Relaxed structures from a DFT study of Ge on Mg's site in MgO (Fm-3m)

They can include metastable forms and reference structures, such as a clean host or a free molecule. Learned potentials proposed many of the starting structures, and made any amorphous part.

A periodic cell (GeMg79O80), relaxed in r2SCAN:
160
Lattice="4.2038 8.4076 -8.4076 8.4076 8.4076 4.2038 8.4076 -8.4076 4.2038" pbc="T T T"
Mg 4.202 6.287 -6.287
O 6.301 6.309 -6.308
Mg 6.322 8.408 -6.287
O 8.42 8.408 -6.293
O 8.393 2.113 -4.205
Mg 10.491 2.12 -4.204
O 2.101 4.204 -4.203
Mg 4.202 4.2 -4.198
O 6.303 4.207 -4.204
Mg 8.401 4.208 -4.205
O 10.498 4.218 -4.204
O 4.202 6.295 -4.19
Mg 6.303 6.306 -4.199
O 8.403 6.307 -4.204
Mg 10.504 6.31 -4.204
O 6.313 8.408 -4.19
Mg 8.409 8.408 -4.199
O 10.51 8.408 -4.201
O 8.403 10.508 -4.204
Mg 10.504 10.505 -4.204
O 10.498 12.597 -4.204
Mg 6.305 0 -2.101
O 8.394 0 -2.093
Mg 10.491 0 -2.085
O 2.098 2.099 -2.098
Mg 4.207 2.102 -2.099
O 6.305 2.104 -2.101
Mg 8.403 2.102 -2.104
O 10.512 2.099 -2.105
Mg 12.61 2.12 -2.084
O 14.709 2.099 -2.104
O 4.203 4.201 -2.099
Mg 6.305 4.204 -2.101
O 8.407 4.201 -2.104
Mg 10.509 4.208 -2.102
O 12.61 4.218 -2.091
Mg 14.712 4.208 -2.102
O 6.305 6.304 -2.101
Mg 8.407 6.3 -2.106
O 10.509 6.308 -2.103
Mg 12.61 6.31 -2.097
O 14.711 6.308 -2.102
Mg 16.811 6.306 -2.102
Mg 6.305 8.408 -2.101
O 8.41 8.408 -2.107
Mg 10.515 8.408 -2.105
O 12.614 8.408 -2.103
Mg 14.709 8.408 -2.107
Mg 8.407 10.515 -2.106
O 10.509 10.508 -2.103
Mg 12.61 10.505 -2.097
O 14.711 10.508 -2.102
Mg 16.811 10.51 -2.102
Mg 10.509 12.607 -2.102
O 12.61 12.597 -2.091
Mg 14.712 12.607 -2.102
O 12.61 0 -1.973
Mg 6.31 -2.107 0.001
O 8.408 -2.101 -0.003
Mg 10.509 -2.102 0.004
Ge -0.001 0 0
O 2.229 0 0.001
Mg 4.246 0 0.003
O 6.311 0 0.003
Mg 8.403 0 0.003
O 10.497 0 0.013
Mg 12.608 0 0.043
Mg 2.119 2.12 0.001
O 4.217 2.113 0.002
Mg 6.31 2.108 0.001
O 8.408 2.101 -0.003
Mg 10.509 2.102 0.004
O 12.609 2.113 0.014
Mg 14.71 2.102 0.004
Mg 4.209 4.208 0.002
O 6.307 4.207 0.001
Mg 8.408 4.199 -0.005
O 10.509 4.204 0
Mg 12.609 4.208 0.006
O 14.71 4.201 0
Mg 16.809 4.199 -0.001
Mg 6.307 6.306 -0.004
O 8.409 6.295 -0.013
Mg 10.509 6.306 -0.003
O 12.61 6.307 0.004
Mg 14.708 6.3 0
O 16.801 6.295 -0.001
Mg 18.899 6.287 0
Mg 8.409 8.408 -0.042
O 10.521 8.408 -0.012
Mg 12.615 8.408 -0.002
O 14.707 8.408 -0.002
Mg 16.772 8.408 -0.002
O 18.788 8.408 0
Mg 10.509 10.51 -0.003
O 12.61 10.508 0.004
Mg 14.708 10.515 0
O 8.408 8.408 1.974
O 4.203 -4.204 2.102
Mg 6.306 -4.199 2.103
O 8.408 -4.189 2.092
Mg 10.509 -4.199 2.103
Mg 4.207 -2.102 2.102
O 6.307 -2.1 2.103
Mg 8.407 -2.098 2.098
O 10.509 -2.1 2.104
Mg 12.611 -2.107 2.107
Mg 6.308 0 2.108
O 8.404 0 2.104
Mg 10.503 0 2.106
O 12.608 0 2.108
Mg 4.207 2.102 2.102
O 6.307 2.1 2.103
Mg 8.407 2.098 2.098
O 10.509 2.1 2.104
Mg 12.611 2.108 2.107
O 14.713 2.103 2.102
O 4.203 4.204 2.102
Mg 6.306 4.199 2.103
O 8.408 4.19 2.092
Mg 10.509 4.199 2.103
O 12.611 4.207 2.105
Mg 14.713 4.204 2.102
O 16.815 4.207 2.1
O 6.309 6.308 2.105
Mg 8.408 6.287 2.085
O 10.506 6.308 2.106
Mg 12.615 6.306 2.105
O 14.713 6.304 2.102
Mg 16.811 6.306 2.1
O 18.919 6.308 2.099
Mg 10.527 8.408 2.086
O 12.624 8.408 2.094
O 8.407 -6.176 4.204
Mg 8.407 -4.159 4.204
O 10.52 -4.189 4.205
O 8.407 -2.093 4.204
Mg 10.514 -2.098 4.205
O 12.614 -2.101 4.205
Mg 8.407 0 4.204
O 10.507 0 4.202
Mg 12.609 0 4.2
O 14.705 0 4.191
O 8.407 2.093 4.204
Mg 10.514 2.098 4.205
O 12.614 2.101 4.205
Mg 14.715 2.102 4.2
O 16.816 2.113 4.191
Mg 8.407 4.16 4.204
O 10.52 4.19 4.205
Mg 12.616 4.199 4.206
O 14.715 4.201 4.205
Mg 16.816 4.208 4.199
O 8.407 6.177 4.204
Mg 10.527 6.287 4.205
O 12.625 6.295 4.206
O 12.598 0 6.294
Mg 14.696 0 6.288
O 14.716 2.099 6.309
Mg 16.815 2.12 6.289
